Relaxed structures: Pbam Ca2SnO4(010) on F-43m InP(110)

4 cells of Ca2SnO4(010) on 3 of InP(110), with [100] along [001]; the film is strained by +2.4% and −4.5% in the plane and +1.1% along its normal. The learned potential PET-MAD placed the film on the substrate, for up to three pairs of terminations. DFT then relaxed up to 6 Å on each side of the interface, with the rest of the substrate held and the rest of the film rigid, and the same atoms of each slab alone.

The interface (32 Ca, 33 In, 64 O, 33 P and 16 Sn atoms), relaxed in r2SCAN+rVV10:
178
Lattice="0 5.886 0 -12.4861 0 0 0 0 56" pbc="T T F"
P -10.407 4.235 7.409
P -6.245 4.235 7.409
P -2.083 4.235 7.409
In -8.327 5.468 8.07
In -4.165 5.468 8.07
In -0.003 5.468 8.07
In -10.403 2.93 9.629
In -6.24 2.93 9.629
In -2.079 2.93 9.629
P -12.484 1.466 9.729
P -8.322 1.466 9.729
P -4.16 1.466 9.729
P -10.404 4.383 11.763
P -6.242 4.383 11.763
P -2.08 4.383 11.763
In -12.484 5.865 11.823
In -8.322 5.865 11.823
In -4.16 5.865 11.823
P -8.324 1.472 13.869
P -4.162 1.472 13.869
P 0 1.472 13.869
In -10.405 2.943 13.869
In -6.243 2.943 13.869
In -2.081 2.943 13.869
In -8.324 0 15.95
In -4.162 0 15.95
In 0 0 15.95
P -10.405 4.415 15.95
P -6.243 4.415 15.95
P -2.081 4.415 15.95
P -8.324 1.472 18.031
P -4.162 1.472 18.031
P 0 1.472 18.031
In -10.405 2.943 18.031
In -6.243 2.943 18.031
In -2.081 2.943 18.031
In -8.324 0 20.112
In -4.162 0 20.112
In 0 0 20.112
P -10.405 4.415 20.112
P -6.243 4.415 20.112
P -2.081 4.415 20.112
P -8.324 1.472 22.193
P -4.162 1.472 22.193
P 0 1.472 22.193
In -10.405 2.943 22.193
In -6.243 2.943 22.193
In -2.081 2.943 22.193
P -6.261 4.438 24.242
P -2.065 4.438 24.242
In -12.464 0.028 24.305
In -8.348 0.028 24.305
P -10.406 4.416 24.274
In -4.163 5.874 24.261
P -4.164 1.461 26.339
In -6.235 2.94 26.281
In -2.092 2.94 26.281
P -12.471 1.517 26.407
P -8.343 1.517 26.407
In -10.407 3.047 26.424
In -4.164 5.73 28.303
P -6.231 4.276 28.404
P -2.098 4.276 28.404
In -8.199 5.838 28.415
In -0.13 5.838 28.415
P -10.407 4.468 28.523
O -4.164 0.816 30.249
O -7.439 0.881 30.26
O -0.888 0.881 30.26
Ca -11.905 2.666 30.385
Ca -8.909 2.667 30.385
Ca -5.777 2.443 30.482
Ca -2.551 2.443 30.482
O -10.407 1.059 30.618
O -4.164 3.831 31.487
Ca -5.764 5.53 31.521
Ca -2.564 5.53 31.521
O -7.327 3.877 31.57
O -1.001 3.877 31.57
O -10.407 3.955 31.658
Ca -11.922 5.727 31.742
Ca -8.892 5.728 31.743
O -5.741 1.748 32.894
O -2.587 1.748 32.894
O -11.979 1.787 33.049
O -8.836 1.787 33.049
Sn -4.164 3.096 33.406
Sn -10.407 3.137 33.493
Sn -7.294 3.133 33.464
Sn -1.034 3.133 33.464
O -5.706 4.451 33.868
O -2.622 4.451 33.868
O -11.982 4.47 33.987
O -8.832 4.47 33.988
Ca -11.971 0.605 35.241
Ca -8.844 0.605 35.242
Ca -5.725 0.575 35.171
Ca -2.603 0.575 35.171
O -7.254 2.337 35.339
O -4.164 2.321 35.286
O -1.074 2.337 35.339
O -10.407 2.342 35.367
O -10.407 5.281 36.441
O -7.286 5.281 36.441
O -4.164 5.281 36.441
O -1.043 5.281 36.441
Ca -11.968 3.538 36.556
Ca -8.846 3.538 36.556
Ca -5.725 3.538 36.556
Ca -2.603 3.538 36.556
O -11.968 1.529 37.852
O -8.847 1.529 37.852
O -5.725 1.529 37.852
O -2.604 1.529 37.852
Sn -10.407 0.184 38.328
Sn -7.286 0.184 38.328
Sn -4.164 0.184 38.328
Sn -1.043 0.184 38.328
O -11.968 4.725 38.804
O -8.847 4.725 38.804
O -5.725 4.725 38.804
O -2.603 4.725 38.804
Ca -11.968 2.716 40.099
Ca -8.847 2.716 40.099
Ca -5.725 2.716 40.099
Ca -2.603 2.716 40.099
O -10.408 0.973 40.214
O -7.286 0.973 40.214
O -4.165 0.973 40.214
O -1.043 0.973 40.214
O -10.408 3.915 41.335
O -7.286 3.915 41.335
O -4.165 3.915 41.335
O -1.043 3.915 41.335
Ca -11.968 5.659 41.45
Ca -8.846 5.659 41.45
Ca -5.725 5.659 41.45
Ca -2.603 5.659 41.45
O -11.968 1.782 42.745
O -8.847 1.782 42.745
O -5.725 1.782 42.745
O -2.604 1.782 42.745
Sn -10.407 3.127 43.221
Sn -7.286 3.127 43.221
Sn -4.164 3.127 43.221
Sn -1.043 3.127 43.221
O -11.968 4.476 43.658
O -8.847 4.476 43.658
O -5.725 4.476 43.658
O -2.604 4.476 43.658
Ca -11.969 0.598 44.909
Ca -8.848 0.598 44.909
Ca -5.726 0.598 44.909
Ca -2.605 0.598 44.909
O -10.41 2.349 45.111
O -7.288 2.349 45.111
O -4.167 2.349 45.111
O -1.045 2.349 45.111
O -10.409 5.274 46.131
O -7.287 5.274 46.131
O -4.166 5.274 46.131
O -1.044 5.274 46.131
Ca -11.968 3.536 46.413
Ca -8.847 3.536 46.413
Ca -5.725 3.536 46.413
Ca -2.604 3.536 46.413
O -11.967 1.555 47.624
O -8.846 1.555 47.624
O -5.724 1.555 47.624
O -2.603 1.555 47.624
Sn -10.407 0.228 47.963
Sn -7.286 0.228 47.963
Sn -4.164 0.228 47.963
Sn -1.042 0.228 47.963
O -11.968 4.968 48.598
O -8.846 4.968 48.598
O -5.725 4.968 48.598
O -2.603 4.968 48.598

The strained slab of Pbam Ca2SnO4(010) alone (32 Ca, 64 O and 16 Sn atoms), relaxed in r2SCAN+rVV10:
112
Lattice="0 5.886 0 -12.4861 0 0 0 0 32" pbc="T T F"
O -10.407 0.872 6.965
O -7.286 0.872 6.965
O -4.164 0.872 6.965
O -1.043 0.872 6.965
Ca -11.968 2.392 6.991
Ca -8.847 2.392 6.991
Ca -5.725 2.392 6.991
Ca -2.603 2.392 6.991
O -10.408 3.835 7.946
O -7.286 3.835 7.946
O -4.164 3.835 7.946
O -1.043 3.835 7.946
Ca -11.968 5.593 8.1
Ca -8.847 5.593 8.1
Ca -5.725 5.593 8.1
Ca -2.604 5.593 8.1
O -11.968 1.784 9.431
O -8.847 1.784 9.431
O -5.725 1.784 9.431
O -2.604 1.784 9.431
Sn -10.408 3.129 9.882
Sn -7.286 3.129 9.882
Sn -4.164 3.129 9.882
Sn -1.043 3.129 9.882
O -11.968 4.473 10.34
O -8.847 4.473 10.34
O -5.725 4.473 10.34
O -2.604 4.473 10.34
Ca -11.969 0.614 11.643
Ca -8.847 0.614 11.643
Ca -5.725 0.614 11.643
Ca -2.604 0.614 11.643
O -10.408 2.359 11.768
O -7.286 2.359 11.768
O -4.165 2.359 11.768
O -1.043 2.359 11.768
O -10.408 5.302 12.87
O -7.287 5.302 12.87
O -4.165 5.302 12.87
O -1.044 5.302 12.87
Ca -11.968 3.559 12.984
Ca -8.847 3.559 12.984
Ca -5.725 3.559 12.984
Ca -2.604 3.559 12.984
O -11.969 1.55 14.28
O -8.847 1.55 14.28
O -5.726 1.55 14.28
O -2.604 1.55 14.28
Sn -10.408 0.205 14.756
Sn -7.286 0.205 14.756
Sn -4.165 0.205 14.756
Sn -1.043 0.205 14.756
O -11.969 4.746 15.232
O -8.847 4.746 15.232
O -5.726 4.746 15.232
O -2.604 4.746 15.232
Ca -11.969 2.737 16.527
Ca -8.847 2.737 16.527
Ca -5.726 2.737 16.527
Ca -2.604 2.737 16.527
O -10.408 0.993 16.642
O -7.287 0.993 16.642
O -4.165 0.993 16.642
O -1.044 0.993 16.642
O -10.408 3.936 17.763
O -7.287 3.936 17.763
O -4.165 3.936 17.763
O -1.044 3.936 17.763
Ca -11.969 5.68 17.878
Ca -8.847 5.68 17.878
Ca -5.726 5.68 17.878
Ca -2.604 5.68 17.878
O -11.969 1.803 19.173
O -8.848 1.803 19.173
O -5.726 1.803 19.173
O -2.604 1.803 19.173
Sn -10.408 3.148 19.649
Sn -7.287 3.148 19.649
Sn -4.165 3.148 19.649
Sn -1.044 3.148 19.649
O -11.969 4.497 20.086
O -8.847 4.497 20.086
O -5.726 4.497 20.086
O -2.604 4.497 20.086
Ca -11.97 0.619 21.337
Ca -8.848 0.619 21.337
Ca -5.727 0.619 21.337
Ca -2.605 0.619 21.337
O -10.411 2.37 21.54
O -7.289 2.37 21.54
O -4.168 2.37 21.54
O -1.046 2.37 21.54
O -10.41 5.294 22.559
O -7.288 5.294 22.559
O -4.167 5.294 22.559
O -1.045 5.294 22.559
Ca -11.969 3.557 22.841
Ca -8.847 3.557 22.841
Ca -5.726 3.557 22.841
Ca -2.604 3.557 22.841
O -11.968 1.575 24.052
O -8.847 1.575 24.052
O -5.725 1.575 24.052
O -2.603 1.575 24.052
Sn -10.408 0.248 24.391
Sn -7.286 0.248 24.391
Sn -4.165 0.248 24.391
Sn -1.043 0.248 24.391
O -11.968 4.989 25.026
O -8.847 4.989 25.026
O -5.725 4.989 25.026
O -2.604 4.989 25.026

The interface (32 Ca, 33 In, 64 O, 33 P and 16 Sn atoms), relaxed in r2SCAN+rVV10:
178
Lattice="0 5.886 0 -12.4861 0 0 0 0 53.76" pbc="T T F"
P -10.407 4.235 6.528
P -6.245 4.235 6.528
P -2.083 4.235 6.528
In -8.327 5.468 7.189
In -4.165 5.468 7.189
In -0.003 5.468 7.189
In -10.403 2.93 8.749
In -6.24 2.93 8.749
In -2.079 2.93 8.749
P -12.484 1.466 8.849
P -8.322 1.466 8.849
P -4.16 1.466 8.849
P -10.404 4.383 10.882
P -6.242 4.383 10.882
P -2.08 4.383 10.882
In -12.484 5.865 10.943
In -8.322 5.865 10.943
In -4.16 5.865 10.943
P -8.324 1.472 12.989
P -4.162 1.472 12.989
P 0 1.472 12.989
In -10.405 2.943 12.989
In -6.243 2.943 12.989
In -2.081 2.943 12.989
In -8.324 0 15.07
In -4.162 0 15.07
In 0 0 15.07
P -10.405 4.415 15.07
P -6.243 4.415 15.07
P -2.081 4.415 15.07
P -8.324 1.472 17.151
P -4.162 1.472 17.151
P 0 1.472 17.151
In -10.405 2.943 17.151
In -6.243 2.943 17.151
In -2.081 2.943 17.151
In -8.324 0 19.232
In -4.162 0 19.232
In 0 0 19.232
P -10.405 4.415 19.232
P -6.243 4.415 19.232
P -2.081 4.415 19.232
P -8.324 1.472 21.313
P -4.162 1.472 21.313
P 0 1.472 21.313
In -10.405 2.943 21.313
In -6.243 2.943 21.313
In -2.081 2.943 21.313
P -2.086 4.451 23.344
In -8.33 0.039 23.444
P -10.383 4.409 23.401
P -6.276 4.409 23.401
In -12.462 5.872 23.373
In -4.197 5.872 23.373
P -4.175 1.494 25.412
P -0.004 1.494 25.413
In -2.09 2.936 25.363
In -10.414 2.977 25.516
In -6.252 2.976 25.515
P -8.334 1.466 25.593
In -4.106 0.013 27.461
In -0.083 0.013 27.462
P -2.095 4.342 27.465
P -10.535 4.38 27.633
P -6.141 4.381 27.63
In -8.339 0.133 27.816
O -3.76 1.483 29
O -0.438 1.482 29
O -9.723 1.419 29.154
O -6.963 1.421 29.154
Sn -11.384 2.798 29.63
Sn -5.302 2.8 29.629
Sn -2.1 2.82 29.566
Sn -8.344 2.683 29.995
O -3.711 3.967 30.244
O -0.488 3.966 30.244
O -9.84 3.918 30.487
O -6.848 3.919 30.484
Ca -3.667 0.13 31.374
Ca -0.535 0.13 31.374
O -11.454 1.838 31.45
O -5.234 1.84 31.448
O -2.101 1.852 31.365
Ca -9.915 0.106 31.488
Ca -6.773 0.107 31.488
O -8.344 1.767 31.755
O -2.101 4.824 32.644
Ca -3.655 3.069 32.699
Ca -0.547 3.068 32.7
O -11.489 4.814 32.675
O -8.344 4.786 32.712
O -5.2 4.815 32.675
Ca -9.937 3.063 32.847
Ca -6.751 3.063 32.847
O -9.92 1.048 34.092
O -6.768 1.048 34.092
O -3.657 1.064 34.055
O -0.545 1.064 34.055
Sn -11.466 5.596 34.552
Sn -8.344 5.596 34.552
Sn -5.223 5.596 34.552
Sn -2.101 5.596 34.552
O -9.905 4.25 35.028
O -6.784 4.25 35.028
O -3.662 4.25 35.028
O -0.54 4.25 35.028
Ca -9.905 2.242 36.324
Ca -6.783 2.242 36.324
Ca -3.662 2.242 36.324
Ca -0.54 2.242 36.324
O -11.466 0.499 36.438
O -8.344 0.499 36.438
O -5.223 0.499 36.438
O -2.101 0.499 36.438
O -11.466 3.441 37.559
O -8.344 3.441 37.559
O -5.223 3.441 37.559
O -2.101 3.441 37.559
Ca -9.904 5.185 37.674
Ca -6.783 5.185 37.674
Ca -3.661 5.185 37.674
Ca -0.54 5.185 37.674
O -9.905 1.307 38.969
O -6.783 1.307 38.969
O -3.662 1.307 38.969
O -0.54 1.307 38.969
Sn -11.466 2.653 39.445
Sn -8.344 2.653 39.445
Sn -5.223 2.653 39.445
Sn -2.101 2.653 39.445
O -9.905 3.998 39.921
O -6.783 3.998 39.921
O -3.662 3.998 39.921
O -0.54 3.998 39.921
Ca -9.905 0.121 41.217
Ca -6.783 0.121 41.217
Ca -3.662 0.121 41.217
Ca -0.54 0.121 41.217
O -11.466 1.864 41.332
O -8.344 1.864 41.332
O -5.223 1.864 41.332
O -2.101 1.864 41.332
O -11.466 4.807 42.453
O -8.344 4.807 42.453
O -5.223 4.807 42.453
O -2.101 4.807 42.453
Ca -9.905 3.064 42.568
Ca -6.783 3.064 42.568
Ca -3.662 3.064 42.568
Ca -0.54 3.064 42.568
O -9.905 1.037 43.861
O -6.784 1.037 43.861
O -3.662 1.037 43.861
O -0.541 1.037 43.861
Sn -11.466 5.58 44.334
Sn -8.344 5.58 44.334
Sn -5.223 5.58 44.334
Sn -2.101 5.58 44.334
O -9.906 4.234 44.772
O -6.785 4.234 44.772
O -3.663 4.234 44.772
O -0.541 4.234 44.772
Ca -9.904 2.168 46.11
Ca -6.782 2.168 46.11
Ca -3.661 2.168 46.11
Ca -0.539 2.168 46.11
O -11.466 0.408 46.259
O -8.344 0.408 46.259
O -5.223 0.408 46.259
O -2.101 0.408 46.259
O -11.465 3.333 47.245
O -8.344 3.333 47.245
O -5.222 3.333 47.245
O -2.101 3.333 47.245
Ca -9.904 4.849 47.239
Ca -6.782 4.849 47.239
Ca -3.66 4.849 47.239
Ca -0.539 4.849 47.239

The strained slab of Pbam Ca2SnO4(010) alone (32 Ca, 64 O and 16 Sn atoms), relaxed in r2SCAN+rVV10:
112
Lattice="0 5.886 0 -12.4861 0 0 0 0 32" pbc="T T F"
O -9.908 1.544 6.972
O -6.786 1.545 6.972
O -3.664 1.545 6.972
O -0.543 1.545 6.972
Sn -11.468 2.693 7.587
Sn -8.347 2.693 7.586
Sn -5.225 2.693 7.587
Sn -2.104 2.693 7.586
O -9.908 4.016 7.94
O -6.786 4.016 7.94
O -3.664 4.016 7.94
O -0.543 4.016 7.941
Ca -9.908 0.115 9.151
Ca -6.786 0.115 9.152
Ca -3.665 0.115 9.152
Ca -0.543 0.115 9.152
O -11.469 1.855 9.419
O -8.347 1.855 9.419
O -5.226 1.855 9.419
O -2.104 1.855 9.419
O -11.469 4.815 10.444
O -8.347 4.815 10.444
O -5.226 4.815 10.444
O -2.104 4.815 10.444
Ca -9.908 3.062 10.639
Ca -6.786 3.062 10.639
Ca -3.665 3.062 10.639
Ca -0.543 3.062 10.639
O -9.908 1.056 11.898
O -6.786 1.056 11.898
O -3.665 1.056 11.898
O -0.543 1.056 11.898
Sn -11.469 5.595 12.338
Sn -8.347 5.595 12.338
Sn -5.226 5.595 12.338
Sn -2.104 5.595 12.338
O -9.908 4.249 12.814
O -6.787 4.249 12.814
O -3.665 4.249 12.814
O -0.544 4.249 12.814
Ca -9.908 2.241 14.11
Ca -6.786 2.241 14.11
Ca -3.665 2.241 14.11
Ca -0.543 2.241 14.11
O -11.469 0.498 14.225
O -8.347 0.498 14.225
O -5.226 0.498 14.225
O -2.104 0.498 14.225
O -11.469 3.44 15.345
O -8.347 3.44 15.345
O -5.226 3.44 15.345
O -2.104 3.44 15.345
Ca -9.908 5.184 15.46
Ca -6.786 5.184 15.46
Ca -3.664 5.184 15.46
Ca -0.543 5.184 15.46
O -9.908 1.306 16.755
O -6.787 1.306 16.755
O -3.665 1.306 16.755
O -0.543 1.306 16.755
Sn -11.469 2.652 17.232
Sn -8.347 2.652 17.232
Sn -5.226 2.652 17.232
Sn -2.104 2.652 17.232
O -9.908 3.997 17.707
O -6.786 3.997 17.707
O -3.665 3.997 17.707
O -0.543 3.997 17.707
Ca -9.908 0.12 19.003
Ca -6.786 0.12 19.003
Ca -3.665 0.12 19.003
Ca -0.543 0.12 19.003
O -11.469 1.863 19.118
O -8.348 1.863 19.118
O -5.226 1.863 19.118
O -2.104 1.863 19.118
O -11.469 4.806 20.239
O -8.348 4.806 20.239
O -5.226 4.806 20.239
O -2.104 4.806 20.239
Ca -9.908 3.063 20.354
Ca -6.786 3.063 20.354
Ca -3.665 3.063 20.354
Ca -0.543 3.063 20.354
O -9.908 1.036 21.648
O -6.787 1.036 21.648
O -3.665 1.036 21.648
O -0.544 1.036 21.648
Sn -11.469 5.579 22.12
Sn -8.347 5.579 22.12
Sn -5.226 5.579 22.12
Sn -2.104 5.579 22.12
O -9.909 4.233 22.558
O -6.788 4.233 22.558
O -3.666 4.233 22.558
O -0.545 4.233 22.558
Ca -9.907 2.167 23.896
Ca -6.785 2.167 23.896
Ca -3.664 2.167 23.896
Ca -0.542 2.167 23.896
O -11.469 0.407 24.045
O -8.347 0.407 24.045
O -5.226 0.407 24.045
O -2.104 0.407 24.045
O -11.468 3.332 25.031
O -8.347 3.332 25.031
O -5.225 3.332 25.031
O -2.104 3.332 25.031
Ca -9.907 4.848 25.025
Ca -6.785 4.848 25.025
Ca -3.664 4.848 25.025
Ca -0.542 4.848 25.025

The interface (32 Ca, 33 In, 64 O, 33 P and 16 Sn atoms), relaxed in r2SCAN+rVV10:
178
Lattice="0 5.886 0 -12.4861 0 0 0 0 56" pbc="T T F"
P -10.407 4.235 7.498
P -6.245 4.235 7.498
P -2.083 4.235 7.498
In -8.327 5.468 8.159
In -4.165 5.468 8.159
In -0.003 5.468 8.159
In -10.403 2.93 9.718
In -6.24 2.93 9.718
In -2.079 2.93 9.718
P -12.484 1.466 9.818
P -8.322 1.466 9.818
P -4.16 1.466 9.818
P -10.404 4.383 11.852
P -6.242 4.383 11.852
P -2.08 4.383 11.852
In -12.484 5.865 11.912
In -8.322 5.865 11.912
In -4.16 5.865 11.912
P -8.324 1.472 13.958
P -4.162 1.472 13.958
P 0 1.472 13.958
In -10.405 2.943 13.958
In -6.243 2.943 13.958
In -2.081 2.943 13.958
In -8.324 0 16.039
In -4.162 0 16.039
In 0 0 16.039
P -10.405 4.415 16.039
P -6.243 4.415 16.039
P -2.081 4.415 16.039
P -8.324 1.472 18.12
P -4.162 1.472 18.12
P 0 1.472 18.12
In -10.405 2.943 18.12
In -6.243 2.943 18.12
In -2.081 2.943 18.12
In -8.324 0 20.201
In -4.162 0 20.201
In 0 0 20.201
P -10.405 4.415 20.201
P -6.243 4.415 20.201
P -2.081 4.415 20.201
P -8.324 1.472 22.282
P -4.162 1.472 22.282
P 0 1.472 22.282
In -10.405 2.943 22.282
In -6.243 2.943 22.282
In -2.081 2.943 22.282
P -10.407 4.438 24.325
P -6.236 4.43 24.34
P -2.092 4.43 24.34
In -8.312 0.011 24.375
In -4.164 0.028 24.41
In -0.016 0.011 24.375
In -10.409 2.911 26.347
In -6.213 3.003 26.434
In -2.118 3.002 26.434
P -8.292 1.492 26.465
P -4.166 1.5 26.528
P -0.039 1.491 26.465
P -10.409 4.3 28.424
In -12.484 5.741 28.427
In -8.337 5.743 28.428
P -6.169 4.394 28.534
P -2.166 4.393 28.534
In -4.168 0.137 28.713
O -12.037 1.018 30.219
O -8.793 1.019 30.218
O -5.605 1.185 30.243
O -2.739 1.183 30.243
Ca -4.172 2.936 30.31
Ca -10.415 2.531 30.539
Ca -7.272 2.663 30.462
Ca -1.072 2.661 30.464
O -4.172 4.75 31.647
O -10.416 4.607 31.732
O -7.282 4.672 31.692
O -1.063 4.671 31.693
Sn -11.986 0.094 32.091
Sn -8.845 0.095 32.09
Sn -5.721 0.218 32.064
Sn -2.623 0.217 32.065
O -10.416 1.432 32.576
O -7.319 1.504 32.56
O -4.172 1.534 32.65
O -1.026 1.503 32.561
Ca -10.416 3.54 33.929
Ca -7.284 3.552 33.904
Ca -4.173 3.565 33.891
Ca -1.061 3.551 33.904
O -11.981 5.276 34.007
O -8.85 5.276 34.007
O -5.737 5.305 33.962
O -2.609 5.305 33.963
O -11.978 2.33 35.104
O -8.853 2.33 35.103
O -5.737 2.346 35.102
O -2.609 2.346 35.102
Ca -10.416 0.589 35.219
Ca -7.288 0.594 35.217
Ca -4.173 0.612 35.183
Ca -1.058 0.594 35.217
O -10.416 4.462 36.509
O -7.294 4.462 36.509
O -4.173 4.462 36.509
O -1.051 4.462 36.509
Sn -11.976 3.117 36.985
Sn -8.855 3.117 36.985
Sn -5.733 3.117 36.985
Sn -2.612 3.117 36.985
O -10.416 1.771 37.461
O -7.294 1.771 37.461
O -4.173 1.771 37.461
O -1.051 1.771 37.461
Ca -10.415 5.649 38.757
Ca -7.294 5.649 38.757
Ca -4.173 5.649 38.757
Ca -1.051 5.649 38.757
O -11.977 3.905 38.871
O -8.855 3.905 38.871
O -5.734 3.905 38.871
O -2.612 3.905 38.871
O -11.976 0.962 39.992
O -8.855 0.962 39.992
O -5.733 0.962 39.992
O -2.612 0.962 39.992
Ca -10.415 2.706 40.107
Ca -7.294 2.706 40.107
Ca -4.172 2.706 40.107
Ca -1.051 2.706 40.107
O -10.416 4.714 41.402
O -7.294 4.714 41.402
O -4.173 4.714 41.402
O -1.051 4.714 41.402
Sn -11.976 0.173 41.879
Sn -8.855 0.173 41.879
Sn -5.733 0.173 41.879
Sn -2.612 0.173 41.879
O -10.416 1.519 42.355
O -7.294 1.519 42.355
O -4.173 1.519 42.355
O -1.051 1.519 42.355
Ca -10.416 3.528 43.65
Ca -7.294 3.528 43.65
Ca -4.173 3.528 43.65
Ca -1.051 3.528 43.65
O -11.978 5.269 43.745
O -8.856 5.269 43.745
O -5.735 5.269 43.745
O -2.613 5.269 43.745
Ca -10.415 0.593 44.945
Ca -7.293 0.593 44.945
Ca -4.171 0.593 44.945
Ca -1.05 0.593 44.945
O -11.977 2.314 44.885
O -8.855 2.314 44.885
O -5.734 2.314 44.885
O -2.612 2.314 44.885
O -10.417 4.414 46.187
O -7.295 4.414 46.187
O -4.174 4.414 46.187
O -1.052 4.414 46.187
Sn -11.977 3.087 46.783
Sn -8.855 3.087 46.783
Sn -5.734 3.087 46.783
Sn -2.612 3.087 46.783
O -10.417 1.709 47.212
O -7.295 1.709 47.212
O -4.174 1.709 47.212
O -1.052 1.709 47.212
Ca -10.418 5.534 48.263
Ca -7.297 5.534 48.263
Ca -4.175 5.534 48.263
Ca -1.054 5.534 48.263
O -11.98 4.12 48.523
O -8.858 4.12 48.523
O -5.737 4.12 48.523
O -2.615 4.12 48.523

The strained slab of Pbam Ca2SnO4(010) alone (32 Ca, 64 O and 16 Sn atoms), relaxed in r2SCAN+rVV10:
112
Lattice="0 5.886 0 -12.4861 0 0 0 0 32" pbc="T T F"
O -11.98 1.197 6.894
O -8.858 1.197 6.894
O -5.737 1.199 6.894
O -2.615 1.199 6.894
Ca -10.419 2.608 7.166
Ca -7.298 2.609 7.167
Ca -4.176 2.61 7.167
Ca -1.054 2.609 7.167
O -10.419 4.674 8.199
O -7.297 4.675 8.199
O -4.175 4.676 8.199
O -1.055 4.675 8.199
Sn -11.979 0.16 8.63
Sn -8.858 0.16 8.63
Sn -5.737 0.161 8.631
Sn -2.615 0.161 8.631
O -10.419 1.488 9.229
O -7.298 1.488 9.23
O -4.176 1.489 9.23
O -1.054 1.489 9.23
Ca -10.418 3.55 10.495
Ca -7.297 3.551 10.495
Ca -4.175 3.551 10.496
Ca -1.054 3.551 10.496
O -11.979 5.272 10.531
O -8.858 5.272 10.53
O -5.736 5.272 10.531
O -2.615 5.272 10.531
O -11.979 2.337 11.681
O -8.858 2.337 11.681
O -5.736 2.337 11.681
O -2.615 2.337 11.681
Ca -10.418 0.6 11.76
Ca -7.297 0.6 11.76
Ca -4.176 0.6 11.76
Ca -1.054 0.6 11.76
O -10.418 4.465 13.081
O -7.297 4.465 13.081
O -4.175 4.465 13.081
O -1.054 4.465 13.081
Sn -11.979 3.119 13.557
Sn -8.857 3.119 13.557
Sn -5.736 3.119 13.557
Sn -2.614 3.119 13.557
O -10.418 1.774 14.034
O -7.297 1.774 14.034
O -4.175 1.774 14.034
O -1.054 1.774 14.034
Ca -10.418 5.652 15.329
Ca -7.296 5.652 15.329
Ca -4.175 5.652 15.329
Ca -1.054 5.652 15.329
O -11.979 3.908 15.444
O -8.858 3.908 15.444
O -5.736 3.908 15.444
O -2.615 3.908 15.444
O -11.979 0.965 16.565
O -8.857 0.965 16.565
O -5.736 0.965 16.565
O -2.614 0.965 16.565
Ca -10.418 2.708 16.679
Ca -7.296 2.708 16.679
Ca -4.175 2.708 16.679
Ca -1.053 2.708 16.679
O -10.418 4.717 17.975
O -7.297 4.717 17.975
O -4.175 4.717 17.975
O -1.054 4.717 17.975
Sn -11.979 0.176 18.451
Sn -8.857 0.176 18.451
Sn -5.736 0.176 18.451
Sn -2.614 0.176 18.451
O -10.418 1.522 18.927
O -7.297 1.522 18.927
O -4.175 1.522 18.927
O -1.054 1.522 18.927
Ca -10.418 3.53 20.223
Ca -7.297 3.53 20.223
Ca -4.175 3.53 20.223
Ca -1.054 3.53 20.223
O -11.98 5.271 20.318
O -8.859 5.271 20.318
O -5.737 5.271 20.318
O -2.616 5.271 20.318
Ca -10.417 0.596 21.517
Ca -7.295 0.596 21.517
Ca -4.174 0.596 21.517
Ca -1.052 0.596 21.517
O -11.979 2.317 21.457
O -8.858 2.317 21.457
O -5.736 2.317 21.457
O -2.615 2.317 21.457
O -10.419 4.417 22.76
O -7.298 4.417 22.76
O -4.176 4.417 22.76
O -1.055 4.417 22.76
Sn -11.979 3.09 23.355
Sn -8.858 3.09 23.355
Sn -5.736 3.09 23.355
Sn -2.615 3.09 23.355
O -10.419 1.712 23.784
O -7.298 1.712 23.784
O -4.176 1.712 23.784
O -1.055 1.712 23.784
Ca -10.421 5.537 24.835
Ca -7.299 5.537 24.835
Ca -4.178 5.537 24.835
Ca -1.056 5.537 24.835
O -11.982 4.123 25.095
O -8.861 4.123 25.095
O -5.739 4.123 25.095
O -2.618 4.123 25.095
